Relaxed crystal structures

Gd2O2IBr (P4mm), relaxed in r2SCAN+rVV10:
{"group": "P4mm", "cell": {"a": 3.922, "c": 8.689}, "sites": [["Gd", "1a", 0, 0, 0], ["Gd", "1b", 0.5, 0.5, 0.2627], ["O", "2c", 0.5, 0, 0.1321], ["I", "1a", 0, 0, 0.4798], ["Br", "1b", 0.5, 0.5, 0.817]]}

GdBiBr6 (R3), relaxed in r2SCAN+rVV10:
{"group": "R3", "cell": {"a": 7.151, "c": 19.003}, "sites": [["Gd", "3a", "1/3", "2/3", 0], ["Bi", "3a", "2/3", "1/3", -0.0008], ["Br", "9b", 0.3425, -0.003, 0.0846], ["Br", "9b", 0.6533, -0.0058, -0.0854]]}

GdBiI5Br (P1), relaxed in r2SCAN+rVV10:
{"group": "P1", "cell": {"a": 7.463, "b": 7.508, "c": 8.12, "alpha": 62.58, "beta": 117.31, "gamma": 119.51}, "sites": [["Gd", "1a", 0.336, 0.664, 0], ["Bi", "1a", 0.6575, 0.3351, -0.0151], ["I", "1a", 0.4121, 0.9141, 0.2478], ["I", "1a", 0.081, 0.2509, 0.251], ["Br", "1a", 0.7142, 0.5693, 0.2243], ["I", "1a", 0.5743, 0.0843, 0.7355], ["I", "1a", 0.9144, 0.7503, 0.7335], ["I", "1a", 0.2384, 0.4291, 0.7285]]}

LaGdI5Br (P1), relaxed in r2SCAN+rVV10:
{"group": "P1", "cell": {"a": 7.68, "b": 7.657, "c": 8.181, "alpha": 62.43, "beta": 117.83, "gamma": 119.59}, "sites": [["Gd", "1a", 0.336, 0.664, 0], ["La", "1a", 0.6665, 0.3368, 1.0006], ["I", "1a", 0.4235, 0.9031, 0.2582], ["I", "1a", 0.0971, 0.2592, 0.257], ["Br", "1a", 0.7055, 0.5638, 0.2321], ["I", "1a", 0.5734, 0.072, 0.7453], ["I", "1a", 0.9257, 0.7494, 0.7399], ["I", "1a", 0.2423, 0.4273, 0.7368]]}

GdYI5Br (P1), relaxed in r2SCAN+rVV10:
{"group": "P1", "cell": {"a": 7.424, "b": 7.46, "c": 8.108, "alpha": 62.78, "beta": 116.97, "gamma": 119.37}, "sites": [["Gd", "1a", 0.336, 0.664, 0], ["Y", "1a", 0.6625, 0.3346, -0.003], ["I", "1a", 0.4232, 0.9164, 0.2523], ["I", "1a", 0.0797, 0.2533, 0.2542], ["Br", "1a", 0.7129, 0.5567, 0.225], ["I", "1a", 0.5787, 0.0857, 0.7449], ["I", "1a", 0.9115, 0.7407, 0.7414], ["I", "1a", 0.2498, 0.4236, 0.7377]]}

GdYI5Br (P1), relaxed in r2SCAN+rVV10:
{"group": "P1", "cell": {"a": 7.804, "b": 7.775, "c": 7.567, "alpha": 71.36, "beta": 71.81, "gamma": 110.86}, "sites": [["Gd", "1a", 0, 0, 0], ["Y", "1a", -0.006, -0.0079, 0.5003], ["I", "1a", 0.3733, 0.1787, 0.0749], ["Br", "1a", 0.8337, 0.1624, 0.2521], ["I", "1a", 0.8106, 0.6171, 0.4335], ["I", "1a", 0.6257, 0.8129, 0.9295], ["I", "1a", 0.1798, 0.8073, 0.7514], ["I", "1a", 0.1845, 0.3699, 0.5609]]}

LaGdI5Br (P1), relaxed in r2SCAN:
{"group": "P1", "cell": {"a": 7.827, "b": 7.788, "c": 8.464, "alpha": 63.02, "beta": 116.71, "gamma": 119.17}, "sites": [["Gd", "1a", 0.336, 0.664, 0], ["La", "1a", 0.668, 0.3358, 0.0005], ["I", "1a", 0.4364, 0.9056, 0.2522], ["I", "1a", 0.0943, 0.2744, 0.2495], ["Br", "1a", 0.69, 0.5566, 0.2197], ["I", "1a", 0.5667, 0.0691, 0.7536], ["I", "1a", 0.9326, 0.7396, 0.7537], ["I", "1a", 0.2603, 0.435, 0.7473]]}

GdBiI5Br (P-1), relaxed in r2SCAN+rVV10:
{"group": "P-1", "cell": {"a": 7.459, "b": 7.47, "c": 13.8, "alpha": 89.86, "beta": 90.25, "gamma": 119.32}, "sites": [["Gd", "2i", 0.3376, 0.6627, 0.257], ["Bi", "2i", 0.6655, 0.3291, 0.2512], ["I", "2i", 0.3311, 0.9968, 0.3804], ["I", "2i", 1.0034, 0.3306, 0.3817], ["Br", "2i", 0.6411, 0.6435, 0.3701], ["I", "2i", 0.6641, 0.9943, 0.1258], ["I", "2i", 0.0036, 0.6649, 0.1261], ["I", "2i", 0.3321, 0.3356, 0.1219]]}
